Relaxed surfaces of TiRh2 (Cmmm)

Miller indices refer to the conventional cell with roughly a = 11.9 Å, b = 3.9 Å, c = 3.7 Å. A slab's termination, or an adsorbate's site, needn't be the most stable one. Unless it was free, the lattice is the bulk crystal's, which may come from another functional.

A (311) slab (20 Rh and 10 Ti atoms), relaxed in r2SCAN:
30
Lattice="5.3559 0 0 1.2009 7.1831 0 0 0 23.7623" pbc="T T F"
Rh 2.642 1.478 7.419
Rh 5.311 1.463 7.429
Rh 3.972 3.879 7.465
Ti 1.147 3.734 7.568
Rh 2.403 6.085 7.567
Ti 5.124 6.459 7.604
Ti 4.006 2.238 9.436
Rh 0.014 0 9.65
Rh 2.686 0.015 9.67
Rh 1.334 2.406 9.669
Rh 5.294 4.792 9.667
Ti 2.636 4.901 9.795
Ti 1.411 0.766 11.848
Rh 4.09 0.926 11.848
Rh 2.651 3.265 11.914
Ti 5.33 3.425 11.915
Rh 1.293 5.687 11.881
Rh 3.971 5.687 11.881
Ti 5.306 6.474 13.968
Rh 5.407 1.786 14.093
Rh 1.371 4.191 14.113
Rh 4.055 4.176 14.093
Rh 2.648 6.583 14.095
Ti 2.735 1.954 14.326
Ti 0.238 0.458 16.195
Ti 2.818 4.915 16.159
Rh 5.539 5.289 16.196
Rh 2.769 0.312 16.298
Rh 1.43 2.729 16.333
Rh 4.099 2.714 16.343

A (201) slab (40 Rh and 20 Ti atoms), relaxed in r2SCAN:
60
Lattice="7.2828 0 0 -2.0372 7.4293 0 0 0 30.4808" pbc="T T F"
Rh 1.473 6.393 7.525
Ti -1.054 5.702 8.14
Ti -0.149 1.977 8.175
Rh 3.464 4.945 8.649
Rh 4.48 1.22 8.656
Rh 1.911 0.56 8.821
Rh 0.911 4.201 8.818
Rh 5.624 3.545 9.435
Rh 4.627 7.252 9.402
Ti 2.905 2.796 9.879
Ti 1.836 6.489 9.958
Rh 0.485 2.126 10.499
Rh -0.551 5.841 10.507
Ti 5.299 1.45 11.112
Ti 4.263 5.166 11.124
Rh 2.582 0.721 11.602
Rh 1.565 4.41 11.605
Rh 0.038 0.005 12.099
Rh -0.982 3.731 12.097
Rh 3.727 3.019 12.569
Rh 2.707 6.731 12.581
Ti 0.984 2.266 13.086
Ti -0.014 5.988 13.084
Rh 5.837 1.602 13.664
Rh 4.82 5.314 13.671
Ti 3.401 0.938 14.258
Ti 2.386 4.643 14.26
Rh 0.667 0.182 14.736
Rh -0.348 3.9 14.735
Rh 4.363 3.193 15.24
Rh 3.344 6.908 15.24
Rh 1.79 2.486 15.746
Rh 0.775 6.205 15.745
Ti 6.339 1.743 16.221
Ti 5.324 5.449 16.223
Rh 3.905 1.073 16.81
Rh 2.888 4.784 16.817
Ti 1.456 0.399 17.397
Ti 0.458 4.121 17.395
Rh 4.998 3.368 17.912
Rh 3.981 7.084 17.9
Rh 2.425 2.655 18.384
Rh 1.404 6.381 18.382
Rh -0.123 1.976 18.876
Rh -1.14 5.666 18.878
Ti 4.462 1.221 19.357
Ti 3.426 4.936 19.369
Rh 1.993 0.545 19.974
Rh 0.957 4.261 19.982
Ti 4.852 7.327 20.522
Ti 5.82 3.591 20.601
Rh 3.102 2.841 21.046
Rh 2.061 6.564 21.079
Rh 0.531 2.186 21.663
Rh -0.468 5.826 21.66
Rh 5.261 1.442 21.832
Rh 4.245 5.166 21.825
Ti 2.496 0.685 22.34
Ti 1.591 4.409 22.306
Rh 5.215 7.422 22.956

A (011) slab (32 Rh and 16 Ti atoms), relaxed in r2SCAN:
48
Lattice="5.3559 0 0 0 11.9131 0 0 0 24.0673" pbc="T T F"
Rh 1.076 5.957 7.385
Rh 3.709 5.957 7.374
Ti 4.141 1.916 7.639
Rh 1.519 2.131 7.597
Rh 1.519 9.782 7.597
Ti 4.141 9.997 7.639
Rh 0.047 0 8.604
Rh 2.717 0 8.592
Rh 5.108 3.988 8.601
Rh 5.108 7.925 8.601
Ti 2.453 4.201 8.671
Ti 2.453 7.712 8.671
Rh 1.12 5.957 10.031
Rh 3.802 5.957 10.025
Ti 1.283 1.817 10.055
Rh 3.941 1.978 10.075
Rh 3.941 9.935 10.075
Ti 1.283 10.096 10.055
Rh 2.464 3.952 11.334
Ti 5.138 4.125 11.277
Ti 5.138 7.788 11.277
Rh 2.464 7.961 11.334
Rh 2.552 0 11.389
Rh 5.209 0 11.387
Rh 1.138 2.005 12.733
Rh 1.051 5.957 12.678
Rh 3.75 5.957 12.681
Rh 1.138 9.908 12.733
Ti 3.82 1.831 12.791
Ti 3.82 10.082 12.791
Rh 2.483 0 14.037
Rh 5.156 0 14.042
Rh 5.017 3.979 13.992
Ti 2.32 4.139 14.012
Ti 2.32 7.774 14.012
Rh 5.017 7.934 13.992
Ti 1.15 1.755 15.397
Ti 1.15 10.158 15.397
Rh 3.851 1.968 15.467
Rh 0.885 5.957 15.475
Rh 3.555 5.957 15.464
Rh 3.851 9.945 15.467
Ti 4.817 4.04 16.429
Ti 4.817 7.873 16.429
Rh 2.084 3.826 16.471
Rh 2.084 8.087 16.471
Rh 2.526 0 16.682
Rh 5.25 0 16.693

A (512) slab (64 Rh and 32 Ti atoms), relaxed in r2SCAN:
96
Lattice="8.5554 0 0 -0.2306 14.5638 0 0 0 25.6644" pbc="T T F"
Rh 7.747 3.783 7.453
Ti 0.045 6.279 7.861
Ti 0.074 13.917 7.946
Rh 1.003 1.859 7.992
Rh 1.675 4.462 8.044
Rh 0.888 9.105 8.031
Rh 1.461 11.694 8.054
Rh 2.619 7.125 8.392
Rh 2.555 14.409 8.407
Ti 3.487 2.429 8.632
Rh 4.247 4.861 8.703
Ti 3.331 9.732 8.666
Rh 4.141 12.135 8.731
Ti 5.296 0.014 9.107
Ti 5.146 7.319 9.09
Rh 5.984 2.76 9.175
Rh 5.894 10.044 9.207
Rh 6.793 5.378 9.284
Rh 6.738 12.617 9.256
Rh 7.705 0.701 9.64
Rh 7.597 7.956 9.616
Ti 0.011 3.437 9.748
Ti -0.113 10.715 9.708
Rh 0.795 5.832 10.143
Rh 0.69 13.104 10.155
Ti 1.688 1.015 10.437
Ti 1.544 8.309 10.438
Rh 2.531 3.726 10.586
Rh 2.406 11.026 10.599
Rh 3.353 6.298 10.77
Rh 3.259 13.584 10.789
Rh 4.26 1.605 10.993
Rh 4.129 8.881 10.974
Ti 4.991 11.645 11.043
Ti 5.079 4.35 11.055
Rh 5.9 6.801 11.431
Rh 5.805 14.081 11.444
Ti 6.82 2.024 11.799
Ti 6.71 9.302 11.758
Rh 7.625 4.692 11.924
Rh 7.518 11.981 11.923
Rh 8.545 0.012 12.174
Rh 8.418 7.286 12.164
Rh 0.804 2.605 12.396
Rh 0.672 9.886 12.378
Ti 1.597 5.317 12.585
Ti 1.483 12.607 12.596
Rh 2.546 0.481 12.835
Rh 2.426 7.765 12.829
Ti 3.374 2.928 13.08
Ti 3.258 10.203 13.068
Rh 4.168 5.641 13.268
Rh 4.07 12.923 13.286
Rh 5.109 0.96 13.5
Rh 4.982 8.234 13.49
Rh 5.902 3.554 13.741
Rh 5.779 10.829 13.741
Ti 6.707 6.222 13.865
Ti 6.587 13.508 13.907
Rh 7.627 1.445 14.234
Rh 7.492 8.728 14.22
Ti 8.448 3.895 14.609
Ti 8.306 11.164 14.622
Rh 0.712 6.641 14.672
Rh 0.612 13.929 14.69
Rh 1.619 1.947 14.895
Rh 1.482 9.225 14.875
Rh 2.44 4.52 15.078
Rh 2.335 11.783 15.066
Ti 3.283 7.231 15.227
Ti 3.197 14.501 15.226
Rh 4.177 2.414 15.522
Rh 4.051 9.705 15.509
Ti 4.961 4.809 15.916
Rh 5.931 0.29 16.049
Rh 5.822 7.544 16.024
Ti 4.855 12.094 15.957
Rh 6.734 2.868 16.38
Rh 6.559 10.192 16.408
Rh 7.543 5.485 16.489
Rh 7.402 12.766 16.458
Ti 8.381 0.926 16.574
Ti 8.232 8.231 16.558
Rh 0.6 10.674 16.933
Rh 0.724 3.385 16.961
Ti 1.485 5.817 17.032
Ti 1.411 13.078 16.999
Rh 2.353 1.121 17.272
Rh 2.187 8.401 17.258
Rh 3.297 3.783 17.62
Rh 3.28 11.115 17.61
Rh 3.853 13.705 17.633
Rh 3.969 6.387 17.672
Ti 4.667 8.893 17.718
Ti 4.927 1.967 17.804
Rh 5.78 4.463 18.212

A (621) slab (64 Rh and 32 Ti atoms), relaxed in r2SCAN:
96
Lattice="8.2983 0 0 -2.9347 15.88 0 0 0 25.0714" pbc="T T F"
Rh 1.215 14.531 7.481
Rh -1.524 14.61 7.477
Rh 3.877 14.556 7.527
Rh 2.724 4.389 8.027
Rh 5.402 12.345 8.057
Ti -0.261 12.59 8.092
Ti 5.238 4.414 8.207
Ti 2.766 12.43 8.215
Ti 0.106 4.335 8.257
Rh 1.355 2.16 8.627
Rh 4.074 2.116 8.685
Rh 6.778 2.395 8.685
Rh -1.526 10.143 8.738
Rh 4.041 10.164 8.693
Rh 1.173 10.357 8.727
Ti -0.286 15.85 9.199
Rh 8.27 0.007 9.312
Rh 2.667 7.924 9.306
Ti 5.31 8.024 9.331
Ti 2.731 15.855 9.343
Ti 0.046 7.97 9.439
Rh 6.857 5.771 9.781
Rh 1.334 5.742 9.851
Rh 4.107 5.743 9.877
Rh -1.505 13.64 10.004
Rh 4.038 13.648 10.008
Rh 1.24 13.667 10.01
Ti 2.65 3.485 10.359
Ti 5.312 11.422 10.434
Rh -0.004 3.495 10.544
Rh 2.676 11.43 10.611
Ti 0 11.367 10.742
Ti 5.644 3.4 10.782
Rh 1.423 1.228 11.233
Rh 4.173 1.227 11.24
Rh 6.966 1.246 11.246
Rh -1.446 9.159 11.271
Rh 1.342 9.2 11.253
Rh 4.11 9.181 11.255
Rh -0.001 6.959 11.836
Ti 2.637 7.009 11.77
Ti 5.318 14.966 11.85
Rh 2.696 14.917 11.908
Ti 5.662 6.899 11.998
Ti 0.007 14.888 12.022
Rh 1.441 4.713 12.48
Rh 6.982 4.741 12.522
Rh 4.185 4.784 12.499
Rh 1.317 12.702 12.55
Rh -1.441 12.73 12.591
Rh 4.113 12.659 12.572
Ti -0.007 2.555 13.049
Ti 2.636 10.544 13.073
Ti 2.98 2.477 13.222
Rh 5.603 2.526 13.164
Rh 0.001 10.484 13.235
Ti 5.661 10.434 13.301
Rh 1.511 0.335 13.838
Rh 4.267 0.317 13.826
Rh 7.06 0.336 13.831
Rh -1.342 8.243 13.819
Rh 1.446 8.284 13.801
Rh 4.188 8.262 13.817
Ti 0 6.076 14.329
Ti 2.654 14.043 14.289
Rh 5.622 6.014 14.46
Rh 0.004 13.948 14.528
Ti 2.986 6.021 14.638
Ti 5.648 13.958 14.712
Rh 1.505 3.803 15.067
Rh 4.261 3.795 15.064
Rh 7.058 3.776 15.061
Rh -1.334 11.701 15.22
Rh 4.191 11.7 15.195
Rh 1.441 11.672 15.291
Ti -0.046 9.473 15.632
Ti 5.567 1.588 15.728
Ti 2.988 9.42 15.741
Rh 2.963 1.557 15.76
Rh 5.631 9.519 15.766
Ti 0.286 1.593 15.872
Rh -1.173 7.086 16.344
Rh 1.526 7.3 16.333
Rh 4.258 7.279 16.378
Rh 1.52 15.048 16.386
Rh -1.355 15.284 16.444
Rh 4.225 15.327 16.386
Ti -0.106 13.108 16.814
Ti 5.533 5.013 16.857
Ti 3.061 13.029 16.864
Ti 0.261 4.853 16.979
Rh 2.896 5.098 17.015
Rh 5.574 13.054 17.045
Rh 4.421 2.887 17.545
Rh 1.524 2.833 17.594
Rh 7.083 2.912 17.591

A (511) slab (48 Rh and 24 Ti atoms), relaxed in r2SCAN:
72
Lattice="5.3559 0 0 2.2175 17.9164 0 0 0 25.3776" pbc="T T F"
Rh 6.202 15.081 7.427
Rh 3.517 15.056 7.462
Ti 4.833 17.064 7.982
Rh 2.204 17.315 8.014
Rh 3.685 8.21 8.128
Ti 6.142 8.155 8.156
Rh 3.803 1.557 8.594
Rh 2.084 10.34 8.602
Ti 1.172 1.741 8.703
Ti 4.867 10.815 8.769
Rh 5.283 4.038 9.115
Rh 2.567 4.062 9.147
Rh 3.617 12.897 9.088
Rh 6.291 12.937 9.134
Ti 3.925 6.201 9.576
Rh 1.24 6.361 9.634
Ti 2.205 15.177 9.559
Rh 4.905 15.234 9.75
Rh 3.592 17.613 10.301
Rh 5.091 8.606 10.391
Ti 6.254 17.727 10.426
Ti 2.435 8.718 10.522
Rh 2.61 2.037 10.893
Rh 5.302 2.039 10.89
Rh 3.657 10.933 10.94
Rh 6.341 10.951 10.92
Ti 1.249 4.217 11.323
Ti 4.999 13.127 11.345
Rh 3.924 4.381 11.466
Rh 2.315 13.273 11.503
Rh 2.478 6.616 12.099
Rh 6.301 15.585 12.096
Ti 3.637 15.676 12.172
Ti 5.158 6.707 12.264
Rh 0.015 0.003 12.631
Rh 2.695 0.013 12.657
Rh 6.448 8.945 12.721
Rh 3.772 8.955 12.747
Ti 3.984 2.251 13.113
Ti 2.368 11.198 13.206
Rh 1.309 2.342 13.279
Rh 5.059 11.29 13.282
Rh 5.218 4.577 13.911
Rh 3.689 13.601 13.875
Ti 6.361 13.747 14.033
Ti 2.538 4.741 14.055
Rh 2.348 15.941 14.437
Rh 1.176 6.921 14.485
Rh 3.841 6.919 14.487
Rh 5.019 15.924 14.458
Ti 1.351 0.24 14.855
Rh 4.052 0.352 14.987
Ti 5.107 9.147 14.951
Rh 2.413 9.262 15.077
Rh 6.455 11.641 15.628
Rh 2.547 2.597 15.743
Ti 5.218 2.757 15.802
Ti 3.799 11.698 15.818
Rh 1.219 4.896 16.23
Rh 5.069 13.937 16.244
Rh 3.86 4.921 16.263
Rh 2.387 13.978 16.29
Ti 6.493 16.06 16.608
Ti 2.615 7.218 16.675
Rh 5.34 7.401 16.783
Rh 3.92 16.535 16.775
Rh 0.102 0.748 17.25
Ti 3.001 0.803 17.221
Rh 3.8 9.56 17.364
Ti 6.528 9.81 17.396
Rh 2.487 11.819 17.916
Rh 5.158 11.794 17.95

A (111) slab (40 Rh and 20 Ti atoms), relaxed in r2SCAN:
60
Lattice="5.3559 0 0 2.5859 12.21 0 0 0 27.7565" pbc="T T F"
Rh 6.709 6.51 7.416
Rh 4.019 6.594 7.455
Rh 5.152 4.302 8.402
Ti 2.557 4.658 8.352
Rh 3.654 10.306 8.392
Ti 6.404 10.522 8.486
Ti 2.675 8.056 8.996
Rh 5.401 8.307 9.059
Ti 3.976 2.093 9.183
Rh 1.368 2.235 9.152
Rh 5.343 0.019 9.814
Rh 5.236 12.192 9.837
Rh 1.326 6.104 10.015
Rh 4.015 6.062 9.99
Rh 6.679 9.953 10.847
Ti 3.979 10.108 10.838
Rh 2.696 3.863 10.895
Ti 5.399 4.021 10.914
Ti 1.392 1.468 11.625
Rh 4.094 1.636 11.64
Ti 5.36 7.591 11.7
Rh 2.71 7.741 11.69
Rh 2.694 11.62 12.529
Rh 5.375 11.624 12.534
Rh 1.382 5.523 12.614
Rh 4.068 5.5 12.606
Rh 4.069 9.387 13.421
Rh 5.411 3.264 13.47
Ti 2.731 3.447 13.509
Ti 6.739 9.554 13.515
Ti 4.194 0.898 14.247
Ti 2.772 7.002 14.241
Rh 1.515 1.081 14.287
Rh 5.442 7.168 14.335
Rh 2.773 11.032 15.142
Rh 1.461 4.935 15.228
Rh 4.136 4.931 15.222
Rh 5.443 11.055 15.15
Rh 2.831 2.709 16.116
Ti 5.533 2.877 16.131
Rh 6.801 8.814 16.067
Ti 4.151 8.964 16.056
Ti 1.526 0.324 16.843
Rh 4.229 0.482 16.862
Ti 5.532 6.447 16.918
Rh 2.832 6.602 16.909
Rh 2.829 10.451 17.742
Rh 5.496 10.493 17.766
Rh 1.582 4.326 17.942
Rh 4.275 4.363 17.92
Rh 5.557 2.111 18.604
Ti 2.949 2.252 18.574
Rh 4.11 8.248 18.697
Ti 6.836 8.499 18.76
Ti 3.107 6.033 19.271
Rh 1.774 0.044 19.355
Rh 5.857 6.249 19.365
Ti 6.954 11.897 19.405
Rh 2.802 10.045 20.34
Rh 5.492 9.961 20.302

A (401) slab (40 Rh and 20 Ti atoms), relaxed in r2SCAN:
60
Lattice="3.8518 0 0 0 19.0661 0 0 0 26.3266" pbc="T T F"
Rh 0 0.099 7.446
Rh 0 2.639 8.005
Rh 1.926 11.934 8.11
Ti 0 5.431 8.349
Ti 1.926 14.86 8.445
Rh 0 8.223 8.55
Rh 1.926 17.605 8.567
Ti 1.926 1.069 8.789
Ti 0 10.665 9.005
Rh 1.926 4.038 9.22
Rh 0 13.403 9.354
Rh 1.926 6.688 9.508
Rh 0 16.076 9.543
Rh 1.926 9.363 10.059
Rh 0 18.738 10.089
Ti 0 2.601 10.49
Ti 1.926 12.124 10.727
Rh 0 5.248 10.79
Rh 1.926 14.694 10.873
Ti 0 7.801 11.036
Ti 1.926 17.271 11.075
Rh 1.926 1.085 11.503
Rh 0 10.563 11.658
Rh 1.926 3.784 11.966
Rh 0 13.267 12.111
Rh 1.926 6.464 12.353
Rh 0 15.931 12.409
Ti 0 18.747 12.825
Ti 1.926 9.177 12.936
Rh 0 2.293 13.076
Rh 1.926 11.778 13.25
Ti 0 4.894 13.39
Ti 1.926 14.39 13.502
Rh 1.926 17.206 13.918
Rh 0 7.607 13.974
Rh 1.926 0.804 14.215
Rh 0 10.287 14.361
Rh 1.926 3.508 14.668
Rh 0 12.986 14.824
Ti 1.926 6.27 15.29
Ti 0 15.866 15.251
Rh 1.926 8.823 15.537
Rh 0 18.443 15.453
Ti 0 1.947 15.6
Ti 1.926 11.47 15.837
Rh 1.926 14.399 16.237
Rh 0 4.708 16.267
Rh 0 7.383 16.818
Rh 1.926 17.062 16.783
Rh 1.926 0.668 16.973
Rh 0 10.033 17.106
Ti 1.926 3.406 17.322
Ti 0 13.002 17.538
Rh 1.926 5.848 17.776
Rh 0 15.533 17.759
Ti 0 18.277 17.881
Ti 1.926 8.64 17.977
Rh 0 2.138 18.216
Rh 1.926 11.432 18.321
Rh 1.926 13.972 18.881

A (711) slab (32 Rh and 16 Ti atoms), relaxed in r2SCAN:
48
Lattice="5.3559 0 0 1.0167 11.1008 0 0 0 25.9893" pbc="T T F"
Ti 0.811 8.794 7.675
Rh 3.695 8.848 7.657
Rh 2.58 4.665 8.071
Rh 5.274 4.656 8.053
Rh 2.101 10.905 8.455
Ti 3.865 0.212 8.704
Ti 3.936 6.619 8.792
Rh 1.254 6.814 8.852
Rh 2.612 2.243 9.344
Rh 5.278 2.261 9.373
Rh 5.119 8.9 9.955
Ti 2.469 9.006 10.074
Ti 1.229 4.35 10.181
Rh 3.914 4.462 10.336
Rh 5.347 0.029 10.843
Rh 2.664 0.015 10.874
Rh 2.521 6.66 11.28
Ti 5.179 6.694 11.495
Ti 4.012 2.142 11.579
Rh 1.326 2.211 11.793
Rh 1.116 8.855 12.287
Rh 3.783 8.858 12.334
Rh 5.264 4.352 12.765
Ti 2.615 4.466 12.831
Ti 2.372 10.96 13.158
Rh 5.08 11.075 13.224
Rh 1.204 6.568 13.655
Rh 3.871 6.572 13.703
Rh 2.645 2.114 14.196
Ti 5.314 2.183 14.411
Ti 5.165 8.732 14.495
Rh 2.466 8.766 14.71
Rh 1.307 4.31 15.115
Rh 3.98 4.296 15.147
Rh 1.073 10.964 15.653
Ti 3.759 11.076 15.808
Ti 2.519 6.421 15.915
Rh 5.224 6.526 16.035
Rh 1.359 2.082 16.646
Rh 4.049 2.064 16.616
Rh 3.734 8.612 17.138
Ti 1.052 8.808 17.198
Ti 5.461 4.114 17.285
Rh 2.887 4.522 17.534
Rh 2.408 10.762 17.919
Rh 5.07 10.77 17.936
Rh 1.292 6.578 18.332
Ti 4.177 6.632 18.314

A (331) slab (36 Rh and 18 Ti atoms), relaxed in r2SCAN:
54
Lattice="6.2601 0 0 1.185 11.7507 0 0 0 24.0824" pbc="T T F"
Rh 0.67 2.424 7.432
Rh 3.07 6.124 7.513
Rh 1.126 8.201 7.478
Rh 5.486 10.296 7.609
Ti 2.326 0.309 7.672
Ti 5.072 4.333 7.657
Rh 0.057 0.014 8.506
Rh 4.304 2.027 8.527
Ti 2.272 3.948 8.539
Rh 6.781 5.858 8.453
Ti 5.114 7.897 8.588
Rh 3.067 9.758 8.616
Ti 2.296 7.399 9.63
Rh 1.9 1.606 9.737
Rh 6.243 3.536 9.728
Rh 6.885 9.407 9.727
Rh 4.354 5.511 9.759
Ti 5.164 11.352 9.854
Ti 2.346 11.028 10.774
Rh 5.68 1.203 10.906
Ti 3.939 3.116 10.896
Rh 1.883 5.078 10.897
Rh 6.269 7.059 10.873
Rh 4.371 9.01 10.881
Ti 1.152 2.776 12.026
Rh 5.668 4.732 12.041
Rh 1.907 8.649 12.017
Rh 6.26 10.608 12.041
Rh 3.168 0.816 12.066
Ti 3.924 6.689 12.057
Rh 0.704 0.455 13.202
Rh 5.067 2.405 13.21
Rh 3.192 4.387 13.185
Ti 1.137 6.349 13.186
Rh 5.655 8.262 13.176
Ti 3.914 10.187 13.309
Ti 1.096 9.863 14.229
Rh 0.721 3.953 14.324
Rh 3.175 7.858 14.346
Rh 4.45 0.058 14.355
Rh 5.092 5.929 14.354
Ti 2.779 2.066 14.452
Ti 6.222 1.568 15.495
Ti 2.803 5.516 15.543
Rh 3.193 11.458 15.466
Rh 4.554 3.607 15.629
Rh 0.772 7.438 15.555
Rh 5.019 9.451 15.576
Ti 6.263 5.132 16.425
Ti 2.749 9.155 16.41
Rh 7.034 10.92 16.473
Rh 3.95 1.264 16.605
Rh 2.005 3.341 16.57
Rh 4.405 7.041 16.65

A (421) slab (56 Rh and 28 Ti atoms), relaxed in r2SCAN:
84
Lattice="8.3806 0 0 -3.5406 13.7379 0 0 0 25.0826" pbc="T T F"
Rh 8.357 0.073 7.443
Rh 0.522 4.584 7.67
Rh 2.952 11.593 7.678
Ti 7.596 2.362 8.032
Rh 5.831 0.467 8.121
Rh -0.06 7.258 8.128
Ti 1.576 9.408 8.118
Ti 6.678 5.259 8.474
Ti 0.652 12.225 8.459
Rh 5.102 3.117 8.701
Rh -0.874 9.953 8.657
Rh 3.268 0.892 8.832
Rh 5.687 7.723 8.832
Rh 4.013 5.589 9.146
Rh -1.873 12.469 9.106
Ti 2.459 3.324 9.449
Ti 4.849 10.192 9.382
Rh 3.171 8.15 9.472
Rh 0.793 1.313 9.597
Ti 1.49 6.169 9.706
Ti 3.923 13.063 9.673
Rh -0.096 3.886 10.147
Rh 2.296 10.758 10.109
Rh 6.608 1.712 10.333
Rh 0.648 8.569 10.324
Rh -1.054 6.419 10.573
Rh 1.391 13.301 10.576
Ti 5.684 4.135 10.949
Ti -0.271 10.978 10.91
Rh -1.919 8.987 11.035
Rh 4.066 2.121 11.086
Ti 2.419 0.094 11.19
Ti 4.792 6.975 11.162
Rh -2.8 11.573 11.531
Rh 3.166 4.707 11.581
Rh 1.548 2.544 11.822
Rh 3.945 9.414 11.755
Rh 2.269 7.254 12.026
Rh 8.247 0.399 12.051
Ti 3.08 11.867 12.348
Ti 0.656 4.973 12.369
Rh 7.374 2.974 12.546
Rh 1.421 9.857 12.537
Ti 5.715 0.965 12.734
Ti -0.242 7.858 12.714
Rh 0.548 12.433 13.031
Rh 6.526 5.577 13.057
Rh 4.85 3.418 13.327
Rh -1.134 10.288 13.26
Rh 5.629 8.125 13.502
Rh 3.215 1.259 13.552
Ti 4.003 5.857 13.92
Ti -2.004 12.738 13.893
Rh 2.333 3.845 14.047
Rh 4.729 10.711 13.996
Ti 3.111 8.697 14.134
Ti 0.685 1.853 14.173
Rh 1.468 6.413 14.509
Rh 3.864 13.268 14.506
Rh 2.187 11.12 14.749
Rh -0.234 4.263 14.758
Rh 0.51 8.946 14.936
Rh 6.499 2.074 14.974
Ti -1.076 6.663 15.377
Ti 1.331 13.506 15.41
Rh -0.379 11.518 15.485
Rh 5.624 4.681 15.611
Ti -2.044 9.508 15.634
Ti 3.946 2.64 15.7
Rh 4.782 7.243 15.937
Rh 2.288 0.362 15.977
Rh 3.108 5.109 16.251
Rh -2.854 11.939 16.251
Rh 1.289 2.879 16.426
Rh 3.693 9.715 16.382
Ti 8.143 0.606 16.623
Ti 2.117 7.572 16.608
Ti 7.219 3.423 16.964
Rh 0.474 5.574 16.955
Rh 2.964 12.365 16.961
Ti 1.199 10.469 17.051
Rh 5.843 1.238 17.405
Rh -0.108 8.248 17.413
Rh 0.438 12.758 17.64
